Relaxed structures: Ti on InAs(110)

The contact is strained to fit the semiconductor's face, in one or more orientations, and the learned potential PET-MAD chose the terminations. DFT then relaxed each cell, with the semiconductor's middle held.

A periodic cell with two interfaces (As29In24Ti46), relaxed in r2SCAN:
99
Lattice="4.319 6.1079 0 -4.319 6.1079 0 0.7123 -3.0964 42.021" pbc="T T T"
In 0 0 1.08
In 0 6.108 1.08
As -2.16 7.635 1.08
As 2.159 7.635 1.08
In -2.159 3.054 3.239
In 2.159 3.054 3.239
As 0 4.581 3.239
As 0 10.689 3.239
In 0 0 5.399
In 0 6.108 5.399
As -2.159 7.635 5.399
As 2.16 7.635 5.399
In -2.251 3.024 7.529
As -0.06 4.455 7.458
In 2.209 3.064 7.642
As 0.032 10.776 7.614
As 2.056 7.235 9.37
In -0.322 5.867 9.645
In 0.209 0.25 9.731
As -2.03 8.022 10.046
In 0.958 8.063 11.525
As -3.605 4.667 11.798
In -0.891 4.926 12.327
Ti 3.018 3.257 12.509
As -1.289 1.702 13.238
Ti 0.21 -0.22 13.971
As 2.047 5.043 14.083
As -2.161 7.57 14.055
Ti 0.392 7.068 14.216
Ti 0.282 3.253 14.396
Ti -2.871 3.4 14.415
Ti 3.251 3.34 15.526
Ti -1.399 5.802 15.784
Ti 2.92 6.865 15.821
As -1.24 3.279 16.47
Ti 1.078 1.849 16.648
Ti 1.056 4.891 16.629
Ti -3.546 4.988 16.747
Ti 0.792 8.07 16.917
Ti -1.061 1.367 18.437
Ti 3.18 4.371 18.385
Ti -1.326 7.132 18.43
Ti -1.438 4.279 18.837
Ti 1.044 6.033 19.149
Ti 1.067 3.02 19.458
Ti 0.858 0.001 19.664
Ti 0.587 8.702 19.67
Ti -1.176 2.474 21.005
Ti -1.038 5.946 20.966
Ti 2.887 5.4 21.068
Ti 2.731 2.46 21.568
Ti -3.233 4.248 21.7
Ti 0.96 7.414 22.216
Ti 0.68 4.26 22.253
Ti 0.533 0.794 22.356
Ti 3.23 4.201 23.507
Ti -1.346 6.631 23.639
Ti -1.576 3.633 23.691
Ti 2.779 6.93 24.27
Ti 1.169 2.532 24.423
Ti 0.795 -0.482 24.867
Ti 0.46 8.383 24.872
Ti 0.541 5.233 25.002
Ti 2.961 4.314 26.244
Ti -1.833 3.651 26.296
Ti 0.198 1.578 26.831
Ti -1.227 6.657 26.805
Ti 1.777 6.844 26.91
As 0.817 -0.782 27.523
Ti 0.459 4.359 27.701
As 2.234 2.651 28.14
Ti 0.427 8.955 28.17
As -1.336 2.531 28.605
As 0.303 6.506 29.021
Ti 2.973 5.032 29.116
Ti -1.783 4.932 29.36
Ti 2.934 1.678 30.471
In 0.675 3.807 30.706
In 0.522 9.86 30.962
In 2.81 6.099 31.933
As 0.865 1.527 32.149
In -1.547 5.41 32.183
As 0.479 7.57 32.377
In 0.834 2.998 34.435
As 2.86 4.723 34.354
In 0.587 9.154 34.519
As -1.444 4.395 34.572
As 0.712 1.485 36.622
In -1.447 6.065 36.622
In 2.872 6.065 36.622
As 0.712 7.592 36.622
In 0.712 3.011 38.782
As -1.447 4.538 38.782
As 2.872 4.538 38.782
In 0.712 9.119 38.782
As 0.712 1.485 40.941
In -1.447 6.065 40.941
In 2.872 6.065 40.941
As 0.712 7.592 40.941

A periodic cell with two interfaces (As49In41Ti104), relaxed in r2SCAN:
194
Lattice="-8.6379 0 0 -4.319 -12.2159 0 2.3218 5.5812 39.352" pbc="T T T"
As -10.797 -10.689 1.08
As -6.478 -10.689 1.08
In -8.638 -6.108 1.08
In -4.319 -6.108 1.08
As -6.478 -4.581 1.08
As -2.159 -4.581 1.08
In -4.319 0 1.08
In 0 0 1.08
In -10.797 -9.162 3.239
In -6.478 -9.162 3.239
As -8.638 -7.635 3.239
As -4.319 -7.635 3.239
In -6.478 -3.054 3.239
In -2.159 -3.054 3.239
As -8.638 -1.527 3.239
As -4.319 -1.527 3.239
As -10.797 -10.689 5.399
As -6.478 -10.689 5.399
In -8.638 -6.108 5.399
In -4.319 -6.108 5.399
As -6.478 -4.581 5.399
As -2.159 -4.581 5.399
In -4.319 0 5.399
In 0 0 5.399
In -10.825 -8.955 7.34
In -6.482 -3.064 7.407
As -4.338 -1.515 7.513
As -8.616 -7.524 7.642
As -8.657 -1.453 7.631
In -2.158 -3.215 7.665
In -6.659 -9.506 7.872
As -4.509 -7.521 7.877
Ti -6.897 -1.033 9.489
As -9.955 -10.23 9.804
In -2.605 -4.783 9.968
In -5.773 -3.932 9.957
Ti -2.945 -8.019 10.065
In -3.869 -1.496 10.172
In -8.586 -7.065 10.356
Ti -5.173 -6.568 10.543
Ti -7.501 -10.547 10.568
In -1.172 -0.531 10.559
As -5.382 -9.117 10.809
As -8.159 -2.765 10.812
Ti -7.849 1.41 10.81
Ti -5.496 0.185 11.709
Ti -9.879 -9.007 12.246
Ti -2.624 -6.228 12.336
Ti -4.039 -3.765 12.394
Ti -1.293 -3.376 12.471
Ti -7.037 -8.131 12.6
Ti -6.921 -4.051 12.679
Ti -7.945 -0.995 12.796
Ti -4.047 -8.409 12.887
Ti -2.97 -0.959 12.888
Ti -1.162 1.378 12.941
As -5.213 -6.024 13.034
As -3.718 1.559 13.07
As -8.86 -5.665 13.154
As -7.203 1.451 13.198
As -5.498 -1.903 13.348
Ti -5.43 0.421 14.756
Ti -2.424 -4.369 14.894
Ti -6.929 -6.601 15.006
Ti -1.132 -1.778 14.984
Ti -9.848 -6.987 15.055
Ti -5.41 -4.214 15.08
Ti -8.286 -9.154 15.212
Ti -5.501 -9.082 15.228
Ti -3.99 -6.729 15.22
Ti -8.306 -4.174 15.233
Ti -11.247 -9.217 15.262
Ti -2.599 0.533 15.297
Ti 0.253 0.541 15.328
Ti -3.835 -1.921 15.358
Ti -7.016 -1.844 15.422
Ti -8.401 -6.02 17.39
Ti -2.515 -5.955 17.441
Ti -1.19 -3.465 17.433
Ti -6.906 -8.361 17.528
Ti -5.53 -5.968 17.465
Ti -6.834 -3.561 17.543
Ti -4.007 -3.631 17.495
Ti -5.4 -1.057 17.47
Ti -6.854 1.257 17.458
Ti -4.087 1.359 17.463
Ti -4.023 -8.453 17.569
Ti -9.815 -8.401 17.561
Ti -8.433 -1.117 17.604
Ti -2.53 -1.076 17.647
Ti -1.186 1.446 17.593
Ti -4.003 -6.751 19.807
Ti -8.368 -4.294 19.82
Ti -11.239 -9.234 19.891
Ti -9.796 -6.748 19.85
Ti -6.91 -6.735 19.894
Ti -5.416 -4.346 19.919
Ti -2.571 -4.312 19.888
Ti -4.043 -1.92 19.939
Ti -1.151 -1.905 19.94
Ti -6.875 -1.813 19.867
Ti -5.438 0.574 19.868
Ti -2.629 0.589 19.906
Ti 0.248 0.604 19.871
Ti -8.319 -9.171 20.024
Ti -5.524 -9.136 20
Ti -6.912 -3.465 22.132
Ti -2.626 -5.959 22.242
Ti -8.266 -5.926 22.187
Ti -8.328 -1.146 22.217
Ti -6.89 1.333 22.225
Ti -1.239 1.389 22.245
Ti -9.855 -8.47 22.276
Ti -4.051 -8.499 22.276
Ti -5.527 -6.057 22.299
Ti -1.188 -3.632 22.336
Ti -5.434 -1.104 22.321
Ti -2.587 -1.022 22.321
Ti -3.901 -3.529 22.388
Ti -4.044 1.417 22.367
Ti -7.042 -8.35 22.653
Ti -9.569 -6.806 24.364
Ti -4.018 -6.841 24.384
Ti -5.471 -4.291 24.422
Ti 0.24 0.509 24.377
Ti -8.156 -4.288 24.47
Ti -1.093 -1.936 24.538
Ti -6.895 -1.867 24.564
Ti -4.015 -1.789 24.677
Ti -5.476 0.567 24.678
Ti -2.687 0.686 24.681
Ti -6.922 3.034 24.693
Ti -1.157 2.986 24.759
Ti -2.513 -4.403 25.121
Ti -6.831 -6.809 25.308
Ti -4.14 3.02 25.27
Ti -2.307 -7.041 26.538
As -4.55 -5.521 26.53
As -9.003 -5.395 26.615
As 0.31 1.878 26.637
As -2.624 -2.401 26.796
Ti -1.163 -0.238 26.764
Ti -5.144 -3.01 26.938
Ti -7.043 -0.544 26.926
Ti -8.763 -2.908 27.068
Ti -4.027 -0.035 27.17
Ti -2.295 2.491 27.39
Ti -4.545 -7.914 27.522
Ti -5.986 2.535 27.522
Ti -8.487 -7.616 27.782
Ti -6.73 -5.18 27.863
Ti -2.591 -4.779 28.202
As -6.924 -2.674 28.776
As -2.073 0.396 28.967
As -5.988 0.455 28.955
As -10.899 -7.458 29.069
As -6.416 -7.377 29.241
Ti -8.313 -0.58 29.511
In -4.066 2.354 29.758
In 0.012 2.598 29.79
In -4.235 -2.871 29.893
In -0.928 -3.188 29.97
In -5.747 -0.875 31.568
As -8.566 -5.015 31.749
As -4.219 -5.011 31.695
In -1.702 -0.669 31.723
In -6.37 -6.534 31.83
In -2.069 -6.547 31.809
As 0.517 0.911 31.816
As -3.852 0.965 31.959
In -8.476 -3.581 33.953
In -4.157 -3.581 33.953
As -6.316 -2.054 33.953
As -1.997 -2.054 33.953
In -4.157 2.527 33.953
In 0.162 2.527 33.953
As -6.316 4.054 33.953
As -1.997 4.054 33.953
In -10.635 -6.635 36.113
In -6.316 -6.635 36.113
As -8.476 -5.108 36.113
As -4.157 -5.108 36.113
In -6.316 -0.527 36.113
In -1.997 -0.527 36.113
As -4.157 1 36.113
As 0.162 1 36.113
In -8.476 -3.581 38.272
In -4.157 -3.581 38.272
As -6.316 -2.054 38.272
As -1.997 -2.054 38.272
In -4.157 2.527 38.272
In 0.162 2.527 38.272
As -6.316 4.054 38.272
As -1.997 4.054 38.272

A periodic cell with two interfaces (As42In34Ti67), relaxed in r2SCAN:
143
Lattice="4.319 6.1079 0 -8.6379 6.1079 0 -2.3409 -1.4491 40.1405" pbc="T T T"
As -2.159 1.527 1.08
In -8.638 6.108 1.08
In -4.319 6.108 1.08
In 0 6.108 1.08
As -6.478 7.635 1.08
As -2.16 7.635 1.08
In -2.159 3.054 3.239
As -4.319 4.581 3.239
As 0 4.581 3.239
In -6.478 9.162 3.239
In -2.16 9.162 3.239
As -4.319 10.689 3.239
As -2.159 1.527 5.399
In -8.638 6.108 5.399
In -4.319 6.108 5.399
In 0 6.108 5.399
As -6.478 7.635 5.399
As -2.16 7.635 5.399
As -4.324 4.621 7.546
In -6.45 9.192 7.521
In -2.207 3.073 7.56
As 0 4.566 7.55
In -2.117 9.13 7.576
As -4.285 10.687 7.58
In -0.103 0.298 9.477
As -6.33 7.495 9.641
In -4.021 6.102 9.709
As -1.896 7.646 9.758
As -2.23 1.795 9.856
In 0.234 5.772 9.913
In -2.802 9.794 11.21
In -6.719 9.199 11.602
As -3.986 4.365 11.899
As -0.444 0.305 12.124
Ti -5.907 6.155 12.297
Ti -2.192 2.443 12.479
Ti 1.316 5.709 12.49
In -0.673 7.758 12.664
As -4.081 7.859 12.995
As -0.446 4.002 13.361
Ti -2.498 5.765 13.649
Ti -4.961 10.335 13.588
Ti 0.536 1.558 14.195
As -6.846 5.126 14.439
Ti -4.439 4.17 14.522
As -1.978 0.732 14.618
Ti -2.628 8.542 15.059
Ti -5.127 6.937 15.205
Ti 0.719 4.966 15.388
Ti 0.047 7.787 15.398
Ti -1.864 3.348 15.459
As -6.26 9.248 15.593
Ti -8.866 5.321 15.99
Ti -2.881 5.769 16.474
Ti -6.139 4.502 16.98
Ti -1.923 1.033 17.203
Ti -7.493 7.712 17.276
Ti -4.418 8.9 17.302
Ti -0.289 6.161 17.513
Ti -3.64 3.136 17.709
Ti 1.926 4.552 18.007
Ti -1.939 8.108 17.975
Ti -0.948 3.578 18.103
Ti -5.051 6.602 18.272
Ti -8.391 5.344 18.422
Ti -2.177 5.644 19.361
Ti -3.137 0.807 19.729
Ti -0.438 1.601 19.839
Ti -4.929 4.286 19.775
Ti -6.157 8.714 19.864
Ti -3.343 9.338 19.987
Ti 0.294 4.335 20.495
Ti -6.886 6.107 20.452
Ti -2.402 3.398 20.723
Ti -4.202 6.811 20.769
Ti -1.22 7.839 20.777
Ti -5.29 11.231 20.875
Ti -6.162 4.24 22.247
Ti -1.969 0.87 22.314
Ti -7.718 7.941 22.264
Ti -4.644 8.962 22.414
Ti -0.399 5.979 22.528
Ti -3.922 2.599 22.894
Ti -3.064 5.364 22.858
Ti 1.842 4.225 23.096
Ti -1.195 3.386 23.203
Ti -5.594 6.532 23.408
Ti -2.364 8.162 23.352
Ti -8.576 5.488 23.706
Ti -4.873 4.068 24.937
Ti 0.322 2.339 25.05
Ti 0.537 5.18 25.003
Ti -2.307 1.29 25.073
Ti -5.614 8.65 25.123
Ti -0.959 7.335 25.214
Ti -3.733 6.794 25.265
Ti -7.642 3.778 25.699
Ti -1.98 4.385 25.707
Ti -6.199 6.13 26.144
As -8.773 6.269 26.301
As -3.656 2.674 26.816
Ti -6.154 10.584 26.985
As 0.039 3.799 27.2
As -2.312 6.763 27.394
Ti 0.192 6.341 27.576
Ti -6.005 3.202 27.814
Ti -4.465 8.326 27.787
Ti -1.497 1.923 27.924
Ti -7.249 7.856 27.923
Ti -3.497 4.764 28.25
Ti -8.266 5.191 28.575
As -5.792 5.823 28.642
As -2.172 -0.199 29.15
In -6.075 9.395 30.045
As -7.425 3.237 30.117
In -4.428 1.732 30.162
As -2.316 3.47 30.223
In -0.091 1.653 30.409
In -3.731 6.691 30.37
In -6.805 4.59 32.511
In 1.955 4.621 32.488
As -0.153 6.319 32.484
In -2.218 4.656 32.628
As -8.858 6.263 32.581
As -4.542 5.985 32.729
In -4.5 1.605 34.742
In -0.181 1.605 34.742
As -6.66 3.132 34.742
As -2.341 3.132 34.742
In -4.5 7.713 34.742
As -6.66 9.24 34.742
In -6.66 4.659 36.901
In -2.341 4.659 36.901
In 1.978 4.659 36.901
As -8.819 6.186 36.901
As -4.5 6.186 36.901
As -0.181 6.186 36.901
In -4.5 1.605 39.061
In -0.181 1.605 39.061
As -6.66 3.132 39.061
As -2.341 3.132 39.061
In -4.5 7.713 39.061
As -6.66 9.24 39.061
